Relaxed surfaces of CsLaF4 (Pnma)

Miller indices refer to the conventional cell with roughly a = 6.6 Å, b = 4.0 Å, c = 17.2 Å. A slab's termination, or an adsorbate's site, needn't be the most stable one. Unless it was free, the lattice is the bulk crystal's, which may come from another functional.

A (113) slab (16 Cs, 64 F and 16 La atoms), relaxed in r2SCAN with the first 36 atoms held:
96
Lattice="7.6927 0 0 -1.8047 19.6269 0 0 0 29.2546" pbc="T T F"
F 2.609 0.332 12.413
F 5 2.015 12.426
La 3.872 8.173 12.712
La -0.849 17.978 12.726
F 7.167 0.337 12.902
F 2.135 6.541 13.175
F 1.791 11.367 13.2
F 4.451 17.571 13.473
La 2.97 19.556 13.649
La 0.053 9.735 13.663
F -1.074 15.893 13.949
F 1.316 17.576 13.962
F 4.039 14.7 14.101
Cs 5.639 4.406 14.289
F -0.788 11.799 14.322
F 5.353 9.27 14.377
Cs 1.152 14.141 14.42
F 2.218 8.838 14.603
F -0.256 7.351 14.651
Cs 0.811 2.048 14.834
F 2.751 4.39 14.933
F 4.302 6.919 14.878
Cs 4.017 11.783 14.966
F 5.616 1.489 15.154
F 3.037 0.296 15.306
F -1.158 18.239 15.293
La 1.91 6.454 15.592
La 4.881 16.259 15.605
F 3.4 18.245 15.781
F 0.172 4.822 16.055
F -0.172 9.648 16.079
F 2.488 15.852 16.353
La 5.783 8.016 16.542
La 1.007 17.837 16.529
F 4.656 14.174 16.828
F -0.647 15.857 16.841
F -0.033 19.24 8.041
Cs 2.031 8.489 8.364
Cs 5.499 17.476 8.455
F 2.771 18.386 8.741
F 6.915 8.205 9.009
F 3.827 10.635 9.039
F 0.463 10.808 9.171
F 4.833 1.827 9.577
La 3.042 0.044 9.811
F 1.325 2.014 9.983
La 5.878 9.95 10.002
F 4.214 8.23 10.301
F 3.744 13.064 10.456
F -1.342 19.218 10.59
La 6.796 1.495 10.844
La 2.112 11.553 10.837
F 0.798 17.653 10.996
Cs -0.244 6.182 11.155
F 5.91 16.501 11.204
Cs 3.016 15.966 11.291
F 3.361 19.26 11.253
F 1.148 13.534 11.353
F -0.428 11.034 11.599
F 1.728 9.092 11.691
Cs 2.849 3.786 11.772
F 4.244 10.514 11.828
F -0.189 3.378 12.006
F 6.315 8.613 11.985
Cs 6.013 13.719 12.026
F 4.758 6.128 12.097
Cs 3.643 2.47 17.228
F 4.897 10.061 17.157
F 2.151 12.811 17.249
F 3.341 7.575 17.27
F 5.411 5.675 17.427
Cs -0.886 12.402 17.483
F 0.235 7.096 17.563
F 2.391 5.155 17.656
F 0.814 2.655 17.901
Cs 6.64 0.223 17.964
F 4.49 16.556 18.002
Cs 2.207 10.007 18.099
F 1.94 19.315 18.051
F -0.64 18.163 18.258
La -0.149 4.636 18.417
La 2.86 14.694 18.411
F 1.5 16.598 18.665
F 5.912 3.125 18.799
F 5.441 7.959 18.954
La 3.777 6.239 19.253
F 0.638 14.175 19.271
La -1.08 16.145 19.444
F 4.822 14.362 19.678
F 1.5 5.381 20.084
F 5.828 5.554 20.216
F 2.741 7.984 20.245
F 5.08 17.43 20.514
Cs 2.351 18.34 20.8
Cs -0.068 7.7 20.891
F 0.191 16.576 21.214

A (211) slab (20 Cs, 80 F and 20 La atoms), relaxed in r2SCAN:
120
Lattice="10.2212 0 0 2.9543 17.0402 0 0 0 29.0984" pbc="T T F"
F 10.903 11.363 7.768
Cs 8.077 12.115 8.06
Cs 2.521 14.023 8.445
F 3.433 8.821 8.597
F 5.355 14.428 8.696
F 2.084 0.845 8.789
F 9.118 9.608 9.132
La 11.478 9.779 9.345
La 10.004 1.067 9.42
F 8.01 14.691 9.422
F 11.197 16.531 9.639
F 7.945 2.154 9.662
F 5.107 0.692 9.807
F 2.35 11.652 9.907
F 10.689 3.141 9.958
F 7.1 7.822 10.021
Cs 3.408 3.383 10.1
La 6.308 16.082 10.054
F 5.41 5.542 10.192
F 3.711 16.126 10.196
La 4.714 7.718 10.277
Cs 8.361 5.123 10.352
F 2.707 6.498 10.449
F 10.435 7.931 10.756
Cs 4.948 12.063 10.754
F 7.752 11.455 10.907
Cs 10.011 13.634 11.086
F 2.78 9.105 11.226
F 10.375 10.626 11.283
La 6.853 0.774 11.466
La 8.384 9.29 11.5
F 5.792 9.383 11.647
F 2.698 13.917 11.563
F 9.56 0.845 11.67
F 5.409 14.719 11.814
F 2.348 0.366 12.064
F 7.928 16.158 12.057
F 4.838 1.882 12.292
F 7.538 2.787 12.397
La 1.76 7.274 12.574
F 4.379 7.316 12.603
La 3.333 15.814 12.635
F 11.01 15.909 12.583
F 2.468 5.095 12.915
F 9.877 6.038 12.854
Cs 10.501 3.168 13.007
Cs 5.368 4.697 13.226
F 7.367 7.537 13.171
Cs 12.19 11.538 13.247
F 9.998 8.675 13.404
F 7.555 10.222 13.614
Cs 7.051 13.237 13.62
F 4.869 11.197 13.698
La 3.977 0.428 14.028
F 6.495 0.42 13.979
F 9.938 13.518 14.003
F 2.96 8.93 14.12
La 5.507 9 14.135
F 12.63 14.422 14.376
F 4.962 15.843 14.477
F 9.572 0.076 14.621
F 1.904 1.497 14.722
La 9.027 6.918 14.964
F 1.353 6.988 14.978
F 4.595 2.401 15.095
F 8.039 15.499 15.119
La 10.556 15.491 15.071
F 9.665 4.722 15.4
Cs 7.483 2.682 15.479
F 6.979 5.696 15.485
F 4.536 7.244 15.695
Cs 2.344 4.381 15.852
F 7.167 8.382 15.928
Cs 9.166 11.222 15.872
Cs 4.033 12.751 16.092
F 4.657 9.88 16.244
F 12.065 10.823 16.184
F 3.523 0.009 16.515
La 0.98 0.105 16.464
La 2.553 8.644 16.525
F 10.155 8.602 16.496
F 6.996 13.131 16.701
F 9.696 14.036 16.806
F 12.185 15.553 17.034
F 9.56 16.801 17.042
F 9.125 1.2 17.284
F 4.974 15.074 17.429
F 1.615 2.002 17.535
F 8.742 6.535 17.451
La 6.149 6.629 17.598
La 7.681 15.145 17.632
F 4.159 5.293 17.816
F 1.532 6.814 17.872
Cs 4.523 2.285 18.012
F 6.782 4.463 18.191
Cs 9.586 3.856 18.344
F 4.099 7.988 18.342
F 11.827 9.42 18.649
Cs 6.173 10.795 18.747
La 9.82 8.201 18.821
F 9.124 10.376 18.906
F 3.556 16.833 18.903
Cs 11.126 12.535 18.999
La 11.18 16.877 19.045
F 7.434 8.097 19.077
F 3.845 12.778 19.14
F 1.962 4.267 19.191
F 9.426 15.226 19.291
F 6.588 13.765 19.436
F 6.291 16.428 19.46
F 6.523 1.228 19.676
La 4.53 14.852 19.679
La 3.056 6.139 19.753
F 5.416 6.311 19.966
F 12.45 15.074 20.309
F 9.178 1.491 20.402
F 11.101 7.097 20.502
Cs 1.792 1.896 20.653
Cs 6.457 3.803 21.038
F 3.631 4.556 21.33
